Relaxed structures: amorphous SiO2/HfO2 with an oxide layer of 50% Ho and 50% Zr

Each slab has the added oxide between SiO2 below and HfO2 above. Learned potentials melted, quenched and relaxed it. DFT then relaxed only its middle, for up to 12 steps.

A slab (Hf24Ho4O110Si24Zr4), relaxed in r2SCAN:
166
Lattice="10.5 0 0 0 10.5 0 0 0 29" pbc="T T F"
O 3.287 2.171 5.318
O 3.533 9.895 5.262
O 1.272 0.677 5.351
O 3.229 7.18 5.612
O 9.991 2.781 5.705
O 2.45 4.68 5.829
Si 2.821 0.724 5.865
O 5.011 3.895 6.006
O 9.232 0.253 6.054
Si 0.002 1.269 6.112
O 7.404 2.807 6.162
Si 3.462 3.5 6.225
Si 3.416 8.642 6.293
Si 2.376 6.126 6.523
Si 8.826 3.444 6.633
O 8.62 5.064 6.732
O 0.836 6.633 6.685
Si 6.089 3.212 7.009
O 1.993 8.897 7.089
O 4.726 8.61 7.226
O 7.237 9.408 7.18
O 6.768 6.92 7.426
Si 8.752 9.887 7.354
O 3.221 0.674 7.471
O 9.786 8.64 7.526
Si 0.744 7.982 7.615
O 0.48 1.343 7.672
O 5.498 1.942 7.831
O 3.233 3.182 7.824
Si 7.53 5.58 7.848
Si 6.188 8.374 7.844
O 3.021 6.167 8.038
O 6.457 4.384 8.061
O 9.069 2.975 8.175
Si 3.953 1.817 8.373
O 8.807 0.345 8.673
Si 9.789 1.639 8.732
O 8.33 5.923 9.228
O 1.074 7.54 9.189
O 5.977 8.523 9.421
Si 2.405 6.585 9.468
O 4.099 1.509 9.955
O 10.01 2.023 10.247
O 3.406 7.702 10.152
O 2.086 5.341 10.416
O 5.483 6.186 10.434
Si 5.042 7.736 10.465
O 1.428 0.387 10.83
O 10.099 4.825 10.836
Si 8.626 5.484 10.77
O 4.832 3.687 11.059
O 7.407 4.4 11.108
Si 4.85 2.072 11.331
Si 5.857 4.887 11.334
Si 0.53 1.564 11.425
Si 1.065 4.602 11.497
O 6.357 1.638 11.71
O 1.306 2.994 11.747
Ho 1.633 9.013 11.719
O 5.205 8.644 11.776
O 8.512 6.663 11.858
O 10.034 1.062 12.61
O 3.859 1.714 12.596
O 5.693 5.416 12.844
Zr 8.065 2.142 12.896
O 1.33 5.256 12.93
O 3.092 7.874 12.925
O 0.27 8.146 13.106
Si 4.528 8.541 13.253
O 9.174 3.61 13.413
O 2.021 10.406 13.496
Si 3.349 0.756 13.813
Zr 8.978 7.048 13.811
O 4.602 10.104 13.896
O 6.532 3.276 14.176
Si 6.367 4.898 14.224
O 5.723 7.981 14.176
O 8.091 0.743 14.255
Zr 1.676 6.897 14.412
Ho 10.378 10.197 14.628
Ho 0.377 3.833 14.659
O 7.556 5.846 14.696
O 8.44 8.787 14.689
O 10.287 6.018 14.842
Hf 6.712 9.919 14.934
O 3.326 1.565 15.226
O 0.602 1.672 15.36
O 2.206 5.029 15.443
O 5.214 5.093 15.386
O 3.305 7.699 15.401
O 0.93 8.354 15.628
Ho 5.021 2.855 15.832
Zr 5.119 7.096 16.025
O 6.322 1.04 16.136
O 6.282 8.819 16.524
Hf 1.691 1.366 17.009
Si 2.051 4.758 17.063
O 0.564 10.256 17.111
O 0.899 3.565 17.154
Hf 2.084 8.406 17.291
O 3.413 3.801 17.424
O 3.141 10.241 17.546
O 1.494 6.229 17.607
O 6.332 6.534 17.647
O 3.88 7.234 17.624
O 8.457 10.168 17.633
O 6.089 3.253 17.705
O 8.673 3.257 17.674
Hf 7.453 1.504 17.857
O 8.84 6.623 17.862
Hf 7.575 8.302 18.085
Hf 7.508 4.914 18.193
O 0.784 1.514 18.874
O 0.768 8.427 18.89
O 6.076 0.897 19.014
Hf 10.061 10.222 19.019
Hf 10.185 3.229 19.158
Hf 4.578 3.47 19.219
Hf 10.402 6.558 19.212
Hf 4.467 10.241 19.208
Hf 4.862 6.792 19.291
O 6.008 8.568 19.26
O 0.756 4.821 19.54
O 8.802 1.458 19.586
O 3.614 1.617 19.61
O 6.052 4.966 19.558
O 8.767 4.921 19.715
O 3.555 5.108 19.691
O 3.497 8.487 19.731
O 8.826 8.585 19.676
O 4.689 3.264 21.314
O 9.942 3.259 21.33
O 4.69 6.766 21.31
O 9.942 6.761 21.331
O 4.689 10.267 21.313
O 9.94 10.257 21.328
O 2.164 3.264 21.512
O 7.416 3.267 21.519
O 2.161 6.764 21.507
O 7.418 6.769 21.519
O 2.162 10.261 21.509
O 7.414 10.27 21.52
Hf 3.281 1.513 21.795
Hf 8.532 1.517 21.814
Hf 3.28 5.016 21.794
Hf 8.533 5.017 21.815
Hf 3.28 8.514 21.792
Hf 8.532 8.519 21.813
Hf 0.701 3.26 22.909
Hf 5.942 3.268 22.902
Hf 0.7 6.762 22.909
Hf 5.942 6.769 22.899
Hf 0.7 10.259 22.907
Hf 5.941 10.269 22.902
O 1.851 1.51 23.326
O 4.651 1.52 23.27
O 7.092 1.52 23.337
O 9.909 1.511 23.283
O 1.848 5.015 23.327
O 4.649 5.021 23.268
O 7.089 5.019 23.331
O 9.905 5.009 23.288
O 1.849 8.508 23.327
O 4.649 8.518 23.266
O 7.089 8.52 23.332
O 9.905 8.517 23.286

A slab (Hf24Ho4O110Si24Zr4), relaxed in r2SCAN:
166
Lattice="10.5 0 0 0 10.5 0 0 0 29" pbc="T T F"
O 6.418 1.572 5.256
O 6.151 4.342 5.282
O 4.098 6.416 5.257
O 1.29 6.825 5.301
O 8.534 3.008 5.429
O 9.166 7.465 5.402
O 7.341 9.453 5.563
O 0.769 2.7 5.828
Si 6.956 3.012 5.825
O 6.619 6.899 5.833
O 4.811 10.078 5.821
O 10.021 4.987 5.891
Si 5.498 5.743 5.889
Si 6.309 0.128 6.016
Si 10.364 6.546 6.032
Si 2.75 7.057 5.996
Si 7.791 7.989 6.116
Si 9.867 3.431 6.237
O 2.774 8.665 6.227
O 2.642 0.963 6.286
Si 3.431 10.082 6.65
Si 2.055 2.389 6.784
O 3.116 3.634 6.805
O 5.06 5.32 7.396
O 2.64 6.227 7.39
O 6.863 2.955 7.459
O 6.517 0.387 7.6
O 10.346 6.828 7.643
Si 3.524 4.917 7.749
O 8.091 8.083 7.724
O 9.66 3.035 7.811
O 1.585 2.335 8.342
O 3.594 10.123 8.256
Si 6.589 1.735 8.486
Si 9.029 7.041 8.563
O 8.13 5.674 8.737
Si 0.113 2.433 8.969
O 5.264 2.207 9.285
O 3.305 4.63 9.291
O 10.058 0.988 9.477
O 7.588 1.494 9.714
O 9.636 7.651 9.905
Si 3.608 9.935 9.874
O 5.817 4.806 10.108
O 0.167 3.456 10.2
Si 7.351 5.365 10.213
O 2.232 0.091 10.402
O 3.825 8.425 10.421
Si 8.781 0.729 10.451
Si 4.264 4.704 10.566
O 8.301 9.692 10.747
O 4.678 0.323 10.798
Si 5.057 1.916 10.869
O 8.222 4.154 10.92
Si 9.457 8.616 11.146
O 7.287 6.642 11.17
O 4.048 3.195 11.281
Si 9.787 4.142 11.359
O 0.257 9.468 11.423
O 10.216 5.669 11.603
O 3.746 5.773 11.636
Si 1.586 10.245 11.848
O 9.054 1.311 11.917
O 5.977 1.977 12.197
Zr 3.756 7.719 12.29
O 1.162 1.137 12.563
O 9.3 7.852 12.593
O 2.542 9.271 12.71
O 10.172 3.4 12.755
Si 10.214 1.785 12.963
Si 10.155 6.456 13.019
O 5.438 8.502 12.982
Ho 7.106 7.037 13.249
Ho 5.814 0.184 13.479
O 5.689 5.472 13.484
Ho 4.56 3.448 13.558
O 1.157 6.436 13.553
O 8.987 5.903 14.033
O 4.319 1.388 14.324
O 9.827 1.375 14.433
O 2.673 3.529 14.747
O 3.635 6.296 14.841
O 7.091 0.497 15.069
Si 5.176 5.774 15.065
Zr 1.813 5.432 15.284
O 5.244 4.201 15.539
O 6.185 6.946 15.558
O 8.026 3.569 15.743
Zr 2.972 1.742 15.798
Hf 8.479 1.682 15.85
O 1.697 0.339 15.888
O 0.304 4.046 15.959
Zr 9.146 5.253 16.021
O 0.287 6.696 15.997
O 9.831 1.647 17.45
O 4.513 1.669 17.354
O 2.121 5.407 17.414
O 7.57 5.676 17.372
Ho 6.144 3.754 17.544
O 7.226 1.746 17.564
O 1.973 2.121 17.648
O 4.883 5.65 17.642
O 2.041 8.817 17.623
O 4.791 8.961 17.634
O 7.317 9.04 17.576
O 10.052 8.977 17.654
Hf 0.918 0.074 17.775
Hf 6.115 7.311 17.793
Hf 0.779 7.269 17.935
Hf 6.062 0.112 18.004
Hf 0.853 3.759 18.039
O 10.017 5.386 17.975
Hf 3.542 5.479 19.132
Hf 3.419 8.882 19.143
O 2.344 0.202 19.249
Hf 8.669 1.885 19.199
Hf 3.459 1.997 19.178
O 7.65 3.718 19.215
Hf 8.696 8.995 19.167
Hf 8.526 5.525 19.283
O 2.342 3.802 19.428
O 2.301 7.094 19.377
O 7.469 7.245 19.376
O 7.503 0.181 19.495
O 4.856 3.607 19.48
O 4.843 0.247 19.614
O 10.087 0.205 19.604
O 10.162 3.428 19.623
O 4.848 7.243 19.6
O 10.039 7.262 19.625
O 3.705 1.932 21.281
O 8.955 1.932 21.284
O 3.705 5.434 21.281
O 8.955 5.433 21.284
O 3.706 8.932 21.281
O 8.955 8.93 21.283
O 0.982 1.929 21.483
O 6.234 1.931 21.479
O 0.983 5.429 21.482
O 6.234 5.43 21.478
O 0.984 8.929 21.48
O 6.233 8.932 21.478
Hf 5.122 0.182 21.765
Hf 10.372 0.177 21.768
Hf 5.122 3.682 21.764
Hf 10.371 3.678 21.769
Hf 5.121 7.181 21.764
Hf 10.371 7.178 21.769
Hf 2.458 1.929 22.868
Hf 7.708 1.93 22.869
Hf 2.459 5.428 22.869
Hf 7.708 5.43 22.869
Hf 2.46 8.928 22.867
Hf 7.707 8.93 22.868
O 3.755 0.18 23.238
O 9.004 0.179 23.241
O 3.754 3.681 23.237
O 9.004 3.682 23.242
O 3.755 7.181 23.24
O 9.004 7.181 23.243
O 1.313 0.178 23.294
O 6.562 0.181 23.291
O 1.313 3.679 23.296
O 6.563 3.682 23.292
O 1.315 7.179 23.293
O 6.563 7.181 23.29

A slab (Hf24Ho4O110Si24Zr4), relaxed in r2SCAN:
166
Lattice="10.5 0 0 0 10.5 0 0 0 29" pbc="T T F"
O 2.559 4.74 5.144
O 5.259 4.156 5.214
O 4.433 6.752 5.158
O 10.474 4.151 5.481
Si 4.066 5.213 5.592
O 2.59 8.597 5.591
O 5.955 1.586 5.699
O 5.133 9.379 5.654
O 7.864 3.404 5.892
O 10.284 9.016 5.869
Si 4.122 8.143 5.997
Si 6.244 3.152 6.078
Si 1.242 4.993 6.096
O 0.971 6.608 6.127
O 7.634 10.082 6.155
Si 6.064 0.06 6.312
Si 1.165 8.214 6.298
Si 9.262 3.897 6.556
Si 8.955 9.348 6.794
O 3.843 5.244 7.191
O 9.126 5.378 7.198
O 8.441 7.936 7.368
O 5.896 3.523 7.624
O 1.379 4.453 7.647
O 4.256 7.725 7.595
O 5.434 0.229 7.812
O 9.848 2.943 7.771
O 1.408 8.662 7.831
O 6.817 6.023 7.972
Si 8.358 6.497 8.048
O 9.446 10.3 8.008
Si 3.867 6.323 8.385
Si 0.545 3.571 8.745
Si 6.134 4.733 8.685
O 1.614 2.481 9.16
O 2.547 6.724 9.205
Si 1.744 8.159 9.341
O 3.861 1.28 9.406
O 4.85 5.437 9.42
Si 5.232 0.417 9.452
Si 9.334 0.117 9.587
O 7.291 4.065 9.631
O 8.736 6.629 9.594
O 8.622 1.567 9.667
O 10.001 3.869 10.025
O 0.401 7.806 10.136
O 5.338 9.4 10.056
Si 2.81 2.21 10.19
Si 8.524 3.109 10.216
O 8.621 9.266 10.216
O 2.397 9.361 10.212
O 0.201 0.205 10.414
O 6.113 1.336 10.512
Si 9.346 7.82 10.506
O 3.245 3.542 10.97
O 4.123 7.339 11.317
Si 1.532 10.31 11.257
O 2.246 1.288 11.405
Si 5.266 8.416 11.372
O 7.953 2.868 11.725
O 6.623 7.49 11.73
Ho 4.412 5.288 11.804
Si 6.476 2.156 11.907
O 9.193 7.404 12.053
O 5.382 3.247 12.361
O 5.198 9.401 12.658
O 1.349 9.725 12.719
Si 7.812 7.606 12.874
O 6.598 1.086 13.139
Zr 3.253 2.763 13.205
O 3.157 4.934 13.38
O 7.793 9.185 13.4
Si 6.372 10.035 13.538
O 3.496 0.873 13.602
O 1.428 3.163 14.103
O 7.729 6.619 14.12
Zr 2.097 10.32 14.574
O 3.987 3.11 15.084
O 6.146 9.888 15.114
O 0.563 0.981 15.24
O 0.961 5.959 15.259
Si 0.611 2.596 15.394
Hf 2.808 4.806 15.436
Ho 9.261 5.707 15.459
O 4.508 5.793 15.507
O 9.723 3.445 15.621
O 2.413 8.608 15.693
Ho 5.335 1.456 15.894
O 3.422 0.405 16.016
O 7.82 1.191 15.95
O 9.919 8.521 16.028
Hf 8.15 9.668 15.977
O 7.521 4.712 16.249
Hf 6.107 6.192 16.485
O 1.627 3.06 16.625
Zr 1.091 7.423 16.67
O 7.54 7.749 16.806
Hf 8.174 2.881 17.064
Hf 3.67 9.409 17.314
O 2.327 5.764 17.381
O 4.938 7.785 17.36
O 6.166 2.648 17.548
O 5.385 0.028 17.579
O 9.751 6.327 17.737
O 8.439 9.995 17.88
O 9.858 1.893 17.995
O 5.824 5.579 18.349
O 2.118 8.246 18.291
O 2.403 0.354 18.367
Zr 1.701 2.373 18.545
Hf 8.674 8.005 18.564
O 8.141 3.823 18.938
O 3.278 3.631 18.972
Hf 5.447 7.417 19.238
O 0.709 3.967 19.348
Hf 2.303 5.419 19.347
O 10.307 9.164 19.343
Hf 9.361 0.555 19.364
Ho 5.61 3.55 19.377
Hf 5.79 0.094 19.496
Hf 9.5 5.116 19.521
O 6.925 8.788 19.471
O 4.191 9.163 19.545
Hf 1.832 9.603 19.744
O 8.018 6.575 19.894
O 7.536 1.184 19.99
O 4.523 1.526 20.042
O 0.749 1.071 20.06
O 0.653 6.444 20.057
O 3.941 6.417 20.077
O 2.385 5.19 21.658
O 5.887 5.191 21.659
O 9.388 5.19 21.657
O 2.387 10.439 21.66
O 5.886 10.44 21.66
O 9.389 10.44 21.66
O 2.387 2.465 21.852
O 5.887 2.466 21.854
O 9.384 2.466 21.852
O 2.386 7.717 21.85
O 5.887 7.717 21.853
O 9.386 7.716 21.852
Hf 0.635 1.351 22.142
Hf 4.136 1.35 22.143
Hf 7.635 1.351 22.143
Hf 0.635 6.601 22.14
Hf 4.136 6.602 22.14
Hf 7.636 6.602 22.141
Hf 2.387 3.937 23.241
Hf 5.887 3.937 23.241
Hf 9.386 3.938 23.241
Hf 2.387 9.187 23.242
Hf 5.887 9.187 23.243
Hf 9.388 9.187 23.243
O 0.635 5.231 23.615
O 4.135 5.231 23.615
O 7.638 5.23 23.614
O 0.637 10.481 23.617
O 4.136 10.481 23.618
O 7.636 10.479 23.617
O 0.636 2.79 23.664
O 4.136 2.79 23.667
O 7.636 2.789 23.67
O 0.637 8.039 23.666
O 4.135 8.039 23.667
O 7.637 8.038 23.668

A slab (Hf24Ho4O110Si24Zr4), relaxed in r2SCAN:
166
Lattice="10.5 0 0 0 10.5 0 0 0 29" pbc="T T F"
O 8.712 0.802 5.205
O 0.924 1.578 5.319
O 3.571 0.845 5.372
O 9.361 3.34 5.447
O 3.072 6.178 5.36
O 2.744 3.464 5.46
O 8.337 8.736 5.646
O 6.132 10.405 5.603
Si 9.87 1.815 5.784
O 0.664 5.128 5.768
O 4.128 8.732 5.83
Si 2.43 1.911 5.888
O 8.807 6.131 5.856
Si 7.721 10.218 5.948
Si 2.249 4.91 6.009
Si 4.583 10.281 6.13
Si 9.651 4.77 6.19
Si 3.612 7.319 6.417
Si 8.448 7.494 6.686
O 4.711 6.505 7.295
O 9.931 1.533 7.388
O 7.008 7.413 7.38
O 2.352 7.602 7.426
O 2.51 1.845 7.516
O 2.392 4.998 7.634
O 7.852 10.403 7.561
O 4.439 0.126 7.732
O 9.295 4.494 7.763
O 9.434 7.773 7.964
O 7.606 2.42 8.057
O 6.715 4.896 8.145
Si 8.604 1.15 8.242
Si 6.062 6.389 8.155
Si 3.667 1.329 8.534
Si 7.96 3.932 8.515
Si 2.115 6.365 8.465
O 4.771 2.489 8.91
O 0.641 6.258 9.1
Si 9.951 7.296 9.38
O 5.732 7.041 9.607
O 4.617 4.833 9.727
O 8.8 0.763 9.798
O 3.022 6.761 9.763
O 2.982 0.744 9.901
O 8.428 3.793 10.057
O 8.736 6.635 10.216
O 10.493 8.582 10.218
Si 4.336 3.375 10.261
Si 4.466 6.326 10.312
O 2.718 3.179 10.519
O 0.559 1.62 10.614
Si 2.13 1.718 10.899
Si 9.64 1.069 11.124
Si 9.039 3.919 11.542
O 4.927 3.294 11.795
Si 8.344 6.714 11.809
Si 0.003 8.733 11.828
O 4.565 6.32 11.901
O 0.025 4.274 11.964
O 8.902 2.248 12.051
O 9.848 10.259 12.099
O 8.155 5.127 12.233
O 7.115 7.624 12.177
O 1.495 8.584 12.41
O 2.392 1.323 12.451
O 9.679 7.475 12.476
Zr 4.389 4.76 13.224
Ho 5.751 7.791 13.727
O 4.348 9.604 13.797
O 2.622 4.288 13.948
Si 1.814 1.385 13.983
Ho 0.435 4.868 13.994
O 3.763 6.8 14.137
Zr 2.494 8.841 14.075
O 0.608 2.438 14.231
O 6.153 5.507 14.159
Ho 5.336 1.077 14.259
O 7.432 0.177 14.38
Ho 9.037 1.6 14.449
O 1.323 10.416 14.453
O 7.726 3.213 14.64
O 5.128 3.344 14.787
O 3.11 1.702 14.929
O 9.249 5.857 14.976
Si 6.534 4.19 15.074
O 7.001 8.16 15.469
O 1.94 7.544 15.574
Si 3.382 6.762 15.749
Zr 2.776 3.454 15.999
O 1.011 4.458 16.1
O 5.817 0.786 16.232
O 3.623 5.255 16.281
Zr 8.155 6.683 16.28
Hf 7.652 9.918 16.312
O 4.45 7.798 16.377
O 9.219 0.725 16.523
O 6.7 4.801 16.59
O 9.13 8.468 16.881
O 1.567 2.615 17.697
O 4.123 2.887 17.729
O 9.476 3.055 17.927
O 9.403 6.052 17.864
Hf 0.378 4.564 18.016
O 1.435 6.411 18.008
O 3.895 9.886 18.036
Hf 5.317 0.912 18.137
O 6.581 9.794 18.125
O 0.924 9.851 18.073
Hf 0.05 1.203 18.18
Hf 0.165 7.993 18.248
Hf 5.214 8.158 18.192
Hf 5.467 4.451 18.334
O 6.957 7.08 18.263
O 4.44 6.219 18.439
O 6.563 2.407 18.644
Hf 2.84 2.743 19.509
Hf 8.26 2.958 19.541
O 1.734 4.479 19.551
O 6.98 4.688 19.586
Hf 2.788 6.32 19.573
Hf 8.256 6.296 19.575
Hf 2.6 9.872 19.576
O 1.583 1.146 19.747
O 9.384 1.25 19.808
O 1.705 8.079 19.774
O 4.198 1.128 19.939
O 9.513 7.885 19.878
O 4.238 4.328 20.002
O 9.518 4.627 19.991
O 4.24 8.168 19.985
O 3.029 2.817 21.641
O 8.283 2.835 21.64
O 3.034 6.306 21.647
O 8.286 6.334 21.639
O 3.028 9.829 21.65
O 8.281 9.823 21.648
O 0.306 2.828 21.842
O 5.558 2.826 21.828
O 0.313 6.329 21.839
O 5.559 6.322 21.83
O 5.553 9.827 21.844
O 0.307 9.825 21.855
Hf 4.437 1.077 22.131
Hf 9.694 1.078 22.133
Hf 4.438 4.572 22.125
Hf 9.694 4.58 22.126
Hf 4.445 8.072 22.128
Hf 9.694 8.075 22.138
Hf 1.778 2.824 23.23
Hf 7.022 2.83 23.221
Hf 1.777 6.32 23.232
Hf 7.027 6.325 23.221
Hf 1.778 9.824 23.238
Hf 7.025 9.828 23.229
O 3.068 1.077 23.607
O 8.314 1.084 23.595
O 3.067 4.563 23.601
O 8.314 4.585 23.592
O 3.069 8.067 23.595
O 8.317 8.076 23.604
O 0.627 1.078 23.663
O 5.875 1.083 23.654
O 0.624 4.578 23.659
O 5.873 4.577 23.65
O 0.629 8.07 23.668
O 5.878 8.073 23.652

A slab (Hf24Ho4O110Si24Zr4), relaxed in r2SCAN:
166
Lattice="10.5 0 0 0 10.5 0 0 0 29" pbc="T T F"
O 4.519 5.859 5.124
O 4.384 8.617 5.226
O 6.736 7.377 5.263
O 4.951 3.143 5.458
O 8.844 5.83 5.601
Si 5.155 7.275 5.647
O 5.227 0.574 5.66
O 8.979 3.137 5.8
O 2.621 10.382 5.913
O 0.638 4.596 6.057
Si 4.517 4.554 6.115
Si 4.161 9.939 6.132
Si 8.043 7.101 6.198
O 8.569 0.456 6.306
Si 9.541 4.578 6.317
O 9.036 8.365 6.26
O 1.422 2.11 6.368
Si 5.426 1.963 6.475
Si 8.461 1.982 6.822
O 3.075 4.313 6.808
Si 1.598 0.597 6.948
Si 1.624 3.633 6.922
O 6.899 2.22 7.041
Si 9.264 9.726 7.096
O 0.322 10.137 7.141
O 5.689 4.797 7.222
O 5.017 7.252 7.273
O 7.51 6.721 7.695
O 4.508 1.939 7.829
O 4.37 9.854 7.772
O 9.303 4.631 7.95
Si 6.006 6.187 7.994
O 9.339 2.092 8.203
O 2.257 0.732 8.427
O 1.1 3.578 8.475
Si 3.866 0.668 8.613
O 8.564 9.489 8.564
Si 10.008 3.449 8.835
O 5.55 6.198 9.505
O 4.288 0.405 10.124
Si 8.879 9.493 10.16
O 9.853 3.703 10.421
O 10.47 9.685 10.453
O 8.135 0.271 10.826
O 1.148 5.615 10.937
O 8.325 8.125 10.866
O 5.269 4.137 10.975
Si 5.197 5.76 10.996
O 1.959 8.185 11.165
Si 10.365 4.801 11.538
O 3.724 6.252 11.496
Si 1.098 9.493 11.606
Si 3.811 0.437 11.67
Si 2.147 6.666 11.707
O 2.181 0.231 11.783
O 9.07 5.772 11.818
O 6.431 6.416 11.835
O 6.782 2.151 11.998
Si 7.969 6.961 11.958
O 4.149 1.995 12.051
Si 5.406 2.994 12.097
Si 7.746 0.88 12.27
O 4.533 9.81 12.556
O 0.267 4.029 12.916
O 0.4 9.46 13.069
O 8.982 1.298 13.23
O 1.552 6.691 13.204
O 7.155 10.174 13.18
O 5.441 3.857 13.471
O 7.949 7.593 13.455
Zr 5.735 8.941 13.997
Ho 9.48 3.066 14.302
Ho 9.061 9.415 14.289
O 3.261 1.617 14.435
O 3.152 5.183 14.463
O 5.19 7.05 14.494
Ho 1.709 0.045 14.697
Zr 2.209 3.322 14.726
O 7.786 4.456 14.734
Si 6.291 3.833 14.846
O 0.705 2.051 14.95
Zr 1.407 6.682 15.148
O 2.323 8.492 15.227
Si 4.327 5.95 15.303
O 10 7.259 15.315
O 4.629 9.83 15.33
O 6.236 2.326 15.403
Ho 7.961 6.696 15.659
O 7.229 8.872 15.667
O 5.532 4.923 15.845
O 10.422 9.986 15.884
O 0.718 4.586 16.012
Zr 4.508 1.367 16.11
O 3.443 3.215 16.282
O 3.393 6.606 16.46
O 2.728 0.227 16.781
Hf 3.473 8.84 16.877
O 7.993 5.575 17.538
O 5.32 0.115 17.606
O 8.558 0.168 17.713
O 5.306 8.015 17.701
O 8.654 8.057 17.724
Hf 10.232 9.367 17.725
O 1.554 8.24 17.785
O 5.224 2.629 17.931
O 8.744 3.039 17.883
Hf 6.94 9.406 17.908
O 1.631 2.654 17.976
Hf 0.12 3.999 18.004
Hf 3.418 3.857 18.167
Hf 6.804 4.145 18.359
O 2.025 5.207 18.528
O 4.927 5.151 18.49
O 0.108 0.27 19.15
O 10.24 5.601 19.161
Hf 8.711 1.495 19.285
Hf 8.583 6.72 19.3
Hf 5.183 1.223 19.427
Hf 1.504 6.942 19.355
Hf 5.262 6.89 19.377
O 3.426 0.234 19.528
Hf 1.783 1.322 19.464
O 6.947 0.245 19.575
O 6.931 8.117 19.727
O 6.993 2.78 19.849
O 6.975 5.525 19.813
O 3.41 7.65 19.783
O 10.315 8.067 19.806
O 3.447 2.807 19.886
O 10.41 2.782 19.857
O 1.677 1.629 21.506
O 5.169 1.627 21.507
O 8.664 1.626 21.508
O 1.673 6.885 21.481
O 5.166 6.88 21.485
O 8.665 6.881 21.482
O 1.673 4.155 21.691
O 5.169 4.153 21.701
O 8.669 4.152 21.696
O 1.675 9.412 21.679
O 5.178 9.41 21.682
O 8.673 9.41 21.68
Hf 3.42 3.037 21.993
Hf 6.918 3.039 21.994
Hf 10.421 3.041 21.988
Hf 3.425 8.293 21.961
Hf 6.923 8.292 21.963
Hf 10.424 8.295 21.959
Hf 1.676 0.371 23.083
Hf 5.176 0.371 23.086
Hf 8.674 0.371 23.085
Hf 1.672 5.633 23.07
Hf 5.169 5.633 23.077
Hf 8.67 5.633 23.072
O 3.418 6.925 23.438
O 6.918 6.925 23.44
O 10.42 6.925 23.431
O 3.422 1.665 23.467
O 6.918 1.667 23.468
O 10.423 1.666 23.458
O 3.417 4.483 23.513
O 6.921 4.486 23.512
O 10.423 4.485 23.506
O 3.427 9.721 23.497
O 6.927 9.722 23.502
O 10.425 9.723 23.497
